Relaxed surfaces of RhNiAs2Mg2 (P-4m2)

Miller indices refer to the conventional cell with roughly a = 4.1 Å, c = 5.8 Å. A slab's termination, or an adsorbate's site, needn't be the most stable one. Unless it was free, the lattice is the bulk crystal's, which may come from another functional.

A (111) slab (20 As, 20 Mg, 10 Ni and 10 Rh atoms), relaxed in r2SCAN with the first 22 atoms held:
60
Lattice="7.1839 0 0 2.4833 10.6291 0 0 0 27.3698" pbc="T T F"
As 6.1 1.109 11.762
Mg 4.914 3.761 11.756
As 3.75 6.424 11.762
Mg 2.563 9.076 11.756
Rh 2.483 4.275 12.382
Rh 7.317 9.59 12.382
Mg 1.228 2.132 13.008
As 7.225 4.784 13.002
Mg 6.062 7.446 13.008
As 4.875 10.098 13.002
Ni 6.075 2.687 13.685
Ni 3.725 8.001 13.685
Mg 4.914 0.585 14.362
As 3.75 3.247 14.368
Mg 2.563 5.899 14.362
As 8.583 8.561 14.368
Rh 2.483 1.098 14.988
Rh 7.317 6.413 14.988
As 7.225 1.607 15.608
Mg 6.062 4.269 15.614
As 4.875 6.921 15.608
Mg 3.711 9.584 15.614
Mg 8.144 7.853 7.697
As 4.798 0.697 7.902
As 2.37 5.637 7.958
Mg 0.905 1.25 8.137
Mg 3.813 3.369 8.403
Ni 1.117 3.752 8.676
Mg 4.987 6.871 8.817
Ni 6.34 9.358 8.8
Rh 8.904 10.02 9.099
As 6.196 4.548 9.172
As 4.095 9.486 9.258
Rh 6.009 2.15 9.499
Rh 2.662 7.536 9.679
As 7.278 8.022 10.445
Mg 3.704 0.575 10.543
As 2.13 2.753 10.48
Mg 8.452 5.509 10.512
Ni 0.977 0.691 10.72
Ni 5.983 5.914 11.058
Ni 8.559 10.204 16.291
Mg 2.516 2.947 16.815
Ni 3.831 5.243 16.827
As 3.897 0.354 16.903
Mg 6.989 8.304 16.889
As 1.398 5.479 16.968
Rh 7.249 3.231 17.663
Rh 4.483 7.872 17.838
Rh 6.257 5.75 17.89
As 2.352 9.042 18.114
As 4.896 3.666 18.286
Mg 6.268 0.97 18.495
Ni 3.675 1.783 18.672
Ni 8.426 7.076 18.709
Mg 4.719 10.22 18.967
As 1.506 2.155 19.436
Mg 3.66 5.966 19.352
As 6.256 7.545 19.537
Mg 7.984 4.727 19.739

A (111) slab (10 As, 10 Mg, 5 Ni and 5 Rh atoms), relaxed in r2SCAN with the first 12 atoms held:
30
Lattice="5.8111 0 0 2.9055 6.5701 0 0 0 26.6931" pbc="T T F"
Rh 5.811 2.715 11.079
Mg 1.453 0.7 11.705
As 4.358 0.688 11.699
Ni 2.906 5.358 12.382
Mg 4.358 3.445 13.059
As 7.264 3.458 13.065
Rh 2.906 1.43 13.685
As 4.358 5.973 14.305
Mg 7.264 5.985 14.311
Ni 5.811 4.073 14.988
Mg 1.453 2.16 15.665
As 4.358 2.173 15.671
As 2.299 4.714 7.569
Mg 5.666 3.906 8.167
Mg 4.734 0.872 8.409
Ni 3.859 5.817 8.748
As 1.389 1.604 9.031
Rh 3.362 3.088 9.142
Ni 2.922 0.13 9.919
Mg 7.454 4.755 10.373
As 4.518 4.743 10.668
Rh 5.521 0.243 16.607
As 7.058 4.812 16.789
Mg 4.089 4.575 16.916
Ni 3.469 2.042 17.812
As 1.604 0.734 18.163
Rh 5.838 5.35 18.723
Mg 4.98 0.599 19.227
Mg 1.712 3.34 19.18
As 4.581 3.386 19.451

A (110) slab (20 As, 20 Mg, 10 Ni and 10 Rh atoms), relaxed in r2SCAN with the first 32 atoms held:
60
Lattice="5.8111 0 0 0 11.7854 0 0 0 28.8677" pbc="T T F"
Mg 1.453 1.53 11.528
As 4.358 1.544 11.528
As 1.453 4.349 11.528
Mg 4.358 4.362 11.528
Mg 1.453 7.423 11.528
As 4.358 7.437 11.528
As 1.453 10.241 11.528
Mg 4.358 10.255 11.528
Rh 0 0 12.981
Ni 2.906 2.946 12.981
Rh 0 5.893 12.981
Ni 2.906 8.839 12.981
As 1.453 1.544 14.434
Mg 4.358 1.53 14.434
As 4.358 4.349 14.434
Mg 1.453 4.362 14.434
As 1.453 7.437 14.434
Mg 4.358 7.423 14.434
As 4.358 10.241 14.434
Mg 1.453 10.255 14.434
Rh 2.906 0 15.887
Ni 0 2.946 15.887
Rh 2.906 5.893 15.887
Ni 0 8.839 15.887
Mg 1.453 1.53 17.339
As 4.358 1.544 17.339
As 1.453 4.349 17.339
Mg 4.358 4.362 17.339
Mg 1.453 7.423 17.339
As 4.358 7.437 17.339
As 1.453 10.241 17.339
Mg 4.358 10.255 17.339
Rh 0.109 11.653 7.365
Mg 4.348 1.651 8.229
Mg 1.016 4.816 8.435
As 1.3 1.45 8.563
As 4.306 4.325 8.627
Mg 1.749 10.069 8.604
As 1.371 7.432 8.706
Mg 4.262 7.486 8.675
As 4.52 10.372 8.745
Ni 2.6 3.064 9.634
Rh 2.996 0.254 9.89
Ni 0.075 2.944 9.989
Rh 2.837 5.726 9.962
Ni 0.005 8.877 10.06
Ni 2.9 2.985 18.808
Ni 2.831 8.837 18.879
Rh 0.069 11.619 18.906
Rh 5.721 6.147 18.978
Ni 0.306 8.957 19.233
As 4.196 4.479 20.123
As 1.535 1.539 20.162
Mg 4.454 1.593 20.193
As 4.411 10.218 20.24
Mg 1.157 4.177 20.264
As 1.606 7.343 20.305
Mg 1.89 10.709 20.433
Mg 4.369 7.544 20.639
Rh 2.796 5.76 21.503

A (113) slab (28 As, 28 Mg, 14 Ni and 14 Rh atoms), relaxed in r2SCAN with the first 34 atoms held:
84
Lattice="10.9154 0 0 -3.0937 11.2028 0 0 0 25.7309" pbc="T T F"
As 7.076 0.447 10.773
Mg 6.31 3.25 10.784
As 5.529 6.048 10.773
Mg 4.763 8.851 10.784
Rh 7.909 5.198 11.238
Rh 6.362 10.8 11.238
As 0.148 1.548 11.704
Mg -0.633 4.347 11.692
As -1.399 7.149 11.704
Mg -2.18 9.948 11.692
Ni 2.452 0.677 12.052
Ni 0.905 6.278 12.052
As 3.982 2.607 12.4
Mg 3.216 5.41 12.411
As 2.435 8.208 12.4
Mg 1.669 11.011 12.411
Rh 6.362 1.757 12.865
Rh 4.816 7.358 12.865
Mg 8.735 0.905 13.32
As 7.969 3.708 13.331
Mg 7.189 6.507 13.32
As 6.423 9.309 13.331
Ni -0.642 2.837 13.679
Ni -2.189 8.438 13.679
Mg 1.669 1.968 14.039
As 0.888 4.767 14.027
Mg 0.122 7.57 14.039
As -0.659 10.368 14.027
Rh 3.269 3.917 14.493
Rh 1.722 9.518 14.493
Mg 5.642 3.065 14.947
Mg 4.095 8.667 14.947
As 6.423 0.266 14.958
As 4.876 5.868 14.958
Mg -0.471 9.696 7.446
As 0.789 1.623 7.679
As -0.316 7.083 7.719
Mg 4.338 5.194 8.189
Rh 2.087 6.68 8.197
Mg 5.583 0.048 8.303
Rh 3.03 0.913 8.274
Mg 0.059 4.441 8.297
Mg 8.867 0.02 8.418
As 3.316 8.692 8.433
As 4.858 2.626 8.551
Ni 5.289 7.496 8.844
Ni -2.463 10.879 8.841
Mg 7.88 6.45 8.85
Ni 7.26 1.92 8.955
As 8.489 3.857 9.233
As 7.027 9.088 9.307
Rh 10.129 2.076 9.471
Rh -1.567 8.517 9.532
Mg 2.063 2.42 10.096
As 1.89 5.185 10.117
Mg 0.894 7.853 10.113
As 0.105 10.6 10.131
Ni 3.962 4.052 10.438
Ni 2.47 9.776 10.441
Ni 7.149 4.983 15.321
Ni 5.708 10.574 15.316
As 10.006 1.407 15.632
Mg 9.503 4.207 15.599
As 8.739 6.968 15.615
Mg -2.746 10.108 15.664
Rh 0.324 6.035 16.187
Rh 2.917 0.065 16.269
As 1.975 7.747 16.407
As 3.448 2.42 16.465
Ni 5.515 1.429 16.787
Ni 4.175 7.194 16.823
Mg 2.669 4.98 16.907
Ni -0.179 8.485 16.867
As 7.067 3.285 17.234
As 5.717 8.966 17.182
Mg 1.919 10.191 17.345
Mg 7.906 0.511 17.429
Mg 6.416 6.148 17.428
Mg 1.051 1.643 17.514
Rh 8.087 8.311 17.51
Rh 9.392 2.718 17.592
As 0.278 4.272 18.054
As -1.259 10.063 18.098
Mg -1.228 6.416 18.295

A (100) slab (16 As, 16 Mg, 8 Ni and 8 Rh atoms), relaxed in r2SCAN with the first 18 atoms held:
48
Lattice="4.109 0 0 0 11.7854 0 0 0 30.7762" pbc="T T F"
Mg 0 1.53 13.334
Ni 2.055 2.946 13.334
As 0 4.349 13.334
Mg 0 7.423 13.334
Ni 2.055 8.839 13.334
As 0 10.241 13.334
Rh 0 0 15.388
As 2.055 1.544 15.388
Mg 2.055 4.362 15.388
Rh 0 5.893 15.388
As 2.055 7.437 15.388
Mg 2.055 10.255 15.388
Mg 0 1.53 17.443
Ni 2.055 2.946 17.443
As 0 4.349 17.443
Mg 0 7.423 17.443
Ni 2.055 8.839 17.443
As 0 10.241 17.443
Mg 2.055 10.681 7.52
As 2.055 1.694 7.649
Rh 0 0.443 8.015
Ni 2.055 3.824 8.536
As 0 4.877 8.905
Mg 0 7.44 9.206
As 0 10.087 9.249
Ni 2.055 8.973 9.536
Mg 0 2.421 9.569
Rh 0 0.212 10.847
Mg 2.055 4.333 11.095
Rh 0 5.875 11.308
As 2.055 7.419 11.315
As 2.055 1.544 11.437
Mg 2.055 10.513 11.507
Mg 2.055 4.62 19.269
As 2.055 7.437 19.34
As 2.055 1.527 19.462
Rh 0 11.768 19.468
Mg 2.055 10.226 19.681
Rh 0 6.105 19.929
Ni 2.055 3.08 21.24
Mg 0 8.314 21.208
As 0 4.194 21.527
Mg 0 1.548 21.57
As 0 10.77 21.871
Ni 2.055 9.717 22.241
Rh 0 6.336 22.762
As 2.055 7.587 23.127
Mg 2.055 4.788 23.256

A (110) slab (40 As, 40 Mg, 20 Ni and 20 Rh atoms), relaxed in r2SCAN with the first 64 atoms held:
120
Lattice="11.6221 0 0 5.8111 11.7854 0 0 0 28.8677" pbc="T T F"
Mg 1.453 1.53 11.528
As 4.358 1.544 11.528
Mg 7.264 1.53 11.528
As 10.169 1.544 11.528
As 7.264 4.349 11.528
As 13.075 4.349 11.528
Mg 4.358 4.362 11.528
Mg 10.169 4.362 11.528
As 4.358 7.437 11.528
Mg 7.264 7.423 11.528
As 10.169 7.437 11.528
Mg 13.075 7.423 11.528
As 7.264 10.241 11.528
As 13.075 10.241 11.528
Mg 10.169 10.255 11.528
Mg 15.98 10.255 11.528
Rh 0 0 12.981
Rh 5.811 0 12.981
Ni 2.906 2.946 12.981
Ni 8.717 2.946 12.981
Rh 5.811 5.893 12.981
Rh 11.622 5.893 12.981
Ni 8.717 8.839 12.981
Ni 14.528 8.839 12.981
As 1.453 1.544 14.434
Mg 4.358 1.53 14.434
As 7.264 1.544 14.434
Mg 10.169 1.53 14.434
As 4.358 4.349 14.434
As 10.169 4.349 14.434
Mg 7.264 4.362 14.434
Mg 13.075 4.362 14.434
Mg 4.358 7.423 14.434
As 7.264 7.437 14.434
Mg 10.169 7.423 14.434
As 13.075 7.437 14.434
As 10.169 10.241 14.434
As 15.98 10.241 14.434
Mg 7.264 10.255 14.434
Mg 13.075 10.255 14.434
Rh 2.906 0 15.887
Rh 8.717 0 15.887
Ni 5.811 2.946 15.887
Ni 11.622 2.946 15.887
Rh 2.906 5.893 15.887
Rh 8.717 5.893 15.887
Ni 5.811 8.839 15.887
Ni 11.622 8.839 15.887
Mg 1.453 1.53 17.339
As 4.358 1.544 17.339
Mg 7.264 1.53 17.339
As 10.169 1.544 17.339
As 7.264 4.349 17.339
As 13.075 4.349 17.339
Mg 4.358 4.362 17.339
Mg 10.169 4.362 17.339
As 4.358 7.437 17.339
Mg 7.264 7.423 17.339
As 10.169 7.437 17.339
Mg 13.075 7.423 17.339
As 7.264 10.241 17.339
As 13.075 10.241 17.339
Mg 10.169 10.255 17.339
Mg 15.98 10.255 17.339
Rh 11.539 0.075 7.338
Mg 4.849 6.824 7.895
Mg 13.069 10.307 8.051
As 13.255 7.598 8.376
As 10.228 10.269 8.421
As 15.918 10.365 8.44
Mg 3.966 1.748 8.483
As 7.214 1.532 8.551
As 4.438 4.333 8.639
Mg 10.755 6.918 8.604
As 1.282 1.388 8.731
Mg 9.992 1.643 8.657
Mg 7.295 4.31 8.677
As 10.238 4.339 8.73
As 7.244 7.501 8.724
Mg 7.059 10.171 8.681
Mg 13.175 4.482 8.759
Ni 9.153 8.632 9.63
Rh 3.209 6.296 9.73
Ni 5.228 8.55 9.67
Rh 5.714 0.065 9.854
Ni 11.753 9.047 9.875
Rh 14.322 11.593 9.898
Ni 5.772 2.776 10
Ni 11.673 2.946 10.047
Rh 8.72 6.012 9.967
Ni 14.388 8.903 10.024
Rh 8.755 11.625 9.952
Ni 5.954 3.009 18.836
Ni 14.476 8.842 18.816
Rh 11.617 0.121 18.902
Rh 11.586 5.726 18.917
Ni 8.755 8.669 18.874
Ni 8.585 3.15 18.993
Rh 6.016 5.701 18.966
Rh 8.813 5.955 19.022
Rh 5.512 0.406 19.133
Ni 3.496 2.641 19.206
Ni 11.191 2.738 19.232
As 1.476 1.599 20.148
As 13.245 7.284 20.137
As 15.909 10.234 20.135
Mg 12.975 10.375 20.111
Mg 13.285 4.271 20.174
Mg 4.536 7.539 20.208
Mg 7.237 10.208 20.187
As 10.097 10.223 20.226
Mg 9.584 1.029 20.266
As 7.312 7.423 20.314
As 10.113 4.371 20.446
As 4.427 4.462 20.423
Mg 10.565 7.638 20.383
As 7.082 1.707 20.495
Mg 7.269 4.413 20.814
Mg 3.879 0.925 20.98
Rh 2.992 5.962 21.515
